Relaxed structures: P-3m1 TiSe2(0001) on P63mc GaN(10-10)

3 cells of TiSe2(0001) on 2 of GaN(10-10), with [01-10] along [1-21-3]; the film is strained by +3.6% and −2.6% in the plane and +0.2% along its normal. The learned potential PET-MAD placed the film on the substrate, for up to three pairs of terminations. DFT then relaxed up to 6 Å on each side of the interface, with the rest of the substrate held and the rest of the film rigid, and the same atoms of each slab alone.

The interface (28 Ga, 28 N, 12 Se and 6 Ti atoms), relaxed in r2SCAN+rVV10:
74
Lattice="3.1824 5.1828 0 -3.1824 5.1828 0 0 0 43.2" pbc="T T F"
N 0 3.224 7.164
N 0 8.407 7.164
Ga -0.001 5.015 7.428
Ga -0.001 10.198 7.428
Ga -1.59 2.605 7.969
Ga 1.593 2.605 7.969
N -1.592 5.841 8.043
N 1.591 5.841 8.043
N -1.59 3.223 9.889
N 1.592 3.223 9.889
Ga -1.592 5.163 9.943
Ga 1.59 5.163 9.943
N -0.002 0.646 10.807
Ga 0.001 2.606 10.797
N -0.002 5.829 10.807
Ga 0.001 7.788 10.797
Ga 0 0 12.645
N 0 3.23 12.645
Ga 0 5.183 12.645
N 0 8.413 12.645
Ga -1.591 2.591 13.564
Ga 1.591 2.591 13.564
N -1.591 5.822 13.564
N 1.591 5.822 13.564
N -1.591 3.23 15.402
N 1.591 3.23 15.402
Ga -1.591 5.183 15.402
Ga 1.591 5.183 15.402
N 0 0.639 16.32
Ga 0 2.591 16.32
N 0 5.822 16.32
Ga 0 7.774 16.32
Ga 0 0 18.157
N 0 3.23 18.157
Ga 0 5.183 18.157
N 0 8.413 18.157
Ga -1.591 2.591 19.076
Ga 1.591 2.591 19.076
N -1.591 5.822 19.076
N 1.591 5.822 19.076
N -1.593 3.228 20.919
N 1.589 3.239 20.923
Ga -1.59 5.184 20.905
Ga 1.591 5.195 20.923
N 0.014 0.639 21.804
Ga 0 2.579 21.815
N -0.013 5.82 21.808
Ga -0.005 7.761 21.816
N -0.03 3.256 23.692
Ga -3.161 5.202 23.686
Ga -0.014 5.201 23.695
N 0.018 8.439 23.691
N 1.599 5.787 24.418
Ga 1.585 7.62 24.415
Ga 1.585 2.606 24.491
N -1.589 5.912 24.507
Se 1.479 3.7 26.942
Se -1.708 5.464 27.023
Se 1.48 7.238 27.05
Ti 0.438 1.967 28.544
Ti 0.312 5.461 28.497
Ti 0.432 8.973 28.565
Se -0.667 3.721 30.041
Se 2.422 5.465 30
Se -0.678 7.21 30.032
Se 1.365 3.738 33.055
Se -1.818 5.466 33.055
Se 1.365 7.194 33.055
Ti 0.278 1.999 34.569
Ti 0.278 5.454 34.569
Ti 0.278 8.909 34.569
Se -0.806 3.737 36.08
Se 2.376 5.464 36.08
Se -0.806 7.192 36.08

The strained slab of P-3m1 TiSe2(0001) alone (12 Se and 6 Ti atoms), relaxed in r2SCAN+rVV10:
18
Lattice="3.1824 5.1828 0 -3.1824 5.1828 0 0 0 22.4" pbc="T T F"
Se 1.477 3.738 6.665
Se -1.705 5.465 6.665
Se 1.477 7.193 6.665
Ti 0.391 1.989 8.181
Ti 0.391 5.444 8.18
Ti 0.392 8.899 8.18
Se -0.69 3.738 9.689
Se 2.493 5.465 9.689
Se -0.689 7.193 9.689
Se 1.406 3.739 12.672
Se -1.776 5.466 12.672
Se 1.406 7.194 12.672
Ti 0.319 2 14.186
Ti 0.319 5.455 14.186
Ti 0.319 8.91 14.186
Se -0.765 3.737 15.697
Se 2.417 5.465 15.697
Se -0.765 7.192 15.697
